Relaxed structures from a DFT study of the aqueous cleavage of the Si-O bond of Si(CH3)2(OSi(CH3)3)-OSi(CH3)3 by OH⁻; 3 further explicit waters

They can include metastable forms and fragments. Learned potentials proposed many of the starting structures.

The reactants' complex (8 C, 31 H, 6 O and 3 Si atoms, charge -1, singlet), relaxed in B3LYP-D4 in a continuum of water:
48
pbc="F F F"
C -0.827 -2.364 1.565
Si 0.881 -1.739 1.985
C 0.899 -0.924 3.659
C 2.125 -3.127 1.906
O 1.332 -0.582 0.857
Si 1.053 -0.34 -0.755
C 2.086 1.082 -1.338
C 1.412 -1.906 -1.688
O -0.544 0.054 -0.885
Si -1.829 0.187 -1.939
C -2.109 2.004 -2.254
C -1.427 -0.7 -3.53
C -3.303 -0.585 -1.099
O 0.437 3.331 1.784
O 2.527 1.763 2.069
O -1.417 1.472 1.521
O 0.201 4.429 -0.561
H -0.857 -2.799 0.553
H -1.127 -3.148 2.28
H -1.572 -1.555 1.611
H 0.574 -1.642 4.431
H 1.909 -0.574 3.926
H 0.217 -0.06 3.686
H 3.144 -2.754 2.097
H 2.117 -3.609 0.915
H 1.896 -3.898 2.662
H 3.16 0.888 -1.185
H 1.822 2.01 -0.808
H 1.916 1.245 -2.415
H 2.45 -2.229 -1.503
H 1.288 -1.755 -2.771
H 0.738 -2.719 -1.375
H -2.957 2.159 -2.941
H -1.215 2.462 -2.709
H -2.33 2.535 -1.314
H -1.258 -1.775 -3.36
H -0.525 -0.281 -4.004
H -2.264 -0.594 -4.241
H -4.199 -0.509 -1.737
H -3.12 -1.652 -0.891
H -3.52 -0.084 -0.142
H -0.719 2.192 1.644
H 1.74 2.394 1.995
H 2.19 0.932 1.683
H 0.248 3.935 2.516
H -1.098 0.95 0.763
H 0.284 4.016 0.368
H -0.429 3.862 -1.029

The products' complex (8 C, 31 H, 6 O and 3 Si atoms, charge -1, singlet), relaxed in B3LYP-D4 in a continuum of water:
48
pbc="F F F"
C 2.073 0.117 -3.788
Si 0.92 0.515 -2.372
C -0.782 0.933 -3.013
C 1.61 1.937 -1.372
O 0.778 -0.836 -1.423
Si 1.458 -1.512 -0.059
C 3.318 -1.473 -0.281
C 0.857 -3.281 -0.008
O -0.978 0.946 1.071
Si -2.554 0.421 1.021
C -3.537 1.772 0.186
C -3.202 0.162 2.759
C -2.657 -1.18 0.061
O 1.011 -0.684 1.258
O 0.139 -1.995 3.362
O 0.378 2.841 2.522
O 2.613 1.153 2.207
H 2.186 0.983 -4.462
H 3.074 -0.154 -3.412
H 1.692 -0.73 -4.382
H -1.466 1.174 -2.184
H -0.744 1.804 -3.689
H -1.212 0.087 -3.574
H 1.722 2.832 -2.006
H 0.946 2.193 -0.533
H 2.601 1.688 -0.959
H 3.684 -0.438 -0.378
H 3.829 -1.931 0.583
H 3.622 -2.025 -1.186
H 1.291 -3.816 0.853
H -0.24 -3.324 0.087
H 1.143 -3.825 -0.923
H -4.607 1.511 0.147
H -3.187 1.936 -0.846
H -3.44 2.724 0.734
H -4.266 -0.127 2.738
H -2.649 -0.635 3.283
H -3.113 1.086 3.355
H -2.062 -1.97 0.546
H -2.282 -1.053 -0.967
H -3.702 -1.529 0.005
H -0.219 0.266 1.122
H -0.691 -1.557 3.597
H 0.467 -1.498 2.549
H -0.226 2.244 2.02
H 1.232 2.355 2.476
H 2.026 0.426 1.815
H 3.147 1.466 1.461

An intermediate (8 C, 31 H, 6 O and 3 Si atoms, charge -1, singlet), relaxed in B3LYP-D4 in a continuum of water:
48
pbc="F F F"
C 0.19 -1.791 -2.316
Si 1.374 -0.42 -1.852
C 3.104 -0.919 -2.363
C 0.896 1.157 -2.733
O 1.443 -0.182 -0.213
Si 0.587 0.768 0.93
C 0.218 0.229 2.711
C 0.165 2.529 0.394
O -0.948 -0.02 0.355
Si -2.531 0.308 0.123
C -3.196 1.5 1.414
C -3.491 -1.3 0.248
C -2.843 1.032 -1.581
O 2.405 -2.358 1.143
O -0.503 -2.68 1.011
O 3.547 -0.528 2.942
O 2.272 1.33 1.564
H 0.233 -1.97 -3.404
H 0.452 -2.734 -1.808
H -0.846 -1.535 -2.049
H 3.156 -1.111 -3.448
H 3.831 -0.124 -2.123
H 3.423 -1.837 -1.842
H 0.931 0.998 -3.824
H -0.121 1.481 -2.47
H 1.591 1.977 -2.487
H 0.771 0.82 3.456
H 0.502 -0.826 2.853
H -0.858 0.301 2.927
H 0.006 3.144 1.296
H -0.731 2.616 -0.235
H 1.008 2.982 -0.151
H -4.269 1.693 1.243
H -2.67 2.467 1.384
H -3.085 1.086 2.43
H -3.38 -1.757 1.245
H -4.567 -1.124 0.074
H -3.143 -2.031 -0.5
H -3.924 1.182 -1.743
H -2.345 2.006 -1.713
H -2.474 0.355 -2.369
H 2.119 -1.601 0.579
H 0.461 -2.704 1.165
H -0.679 -1.743 0.745
H 3.175 -0.507 3.835
H 2.83 -1.895 1.899
H 3.06 0.202 2.439
H 2.855 1.536 0.82
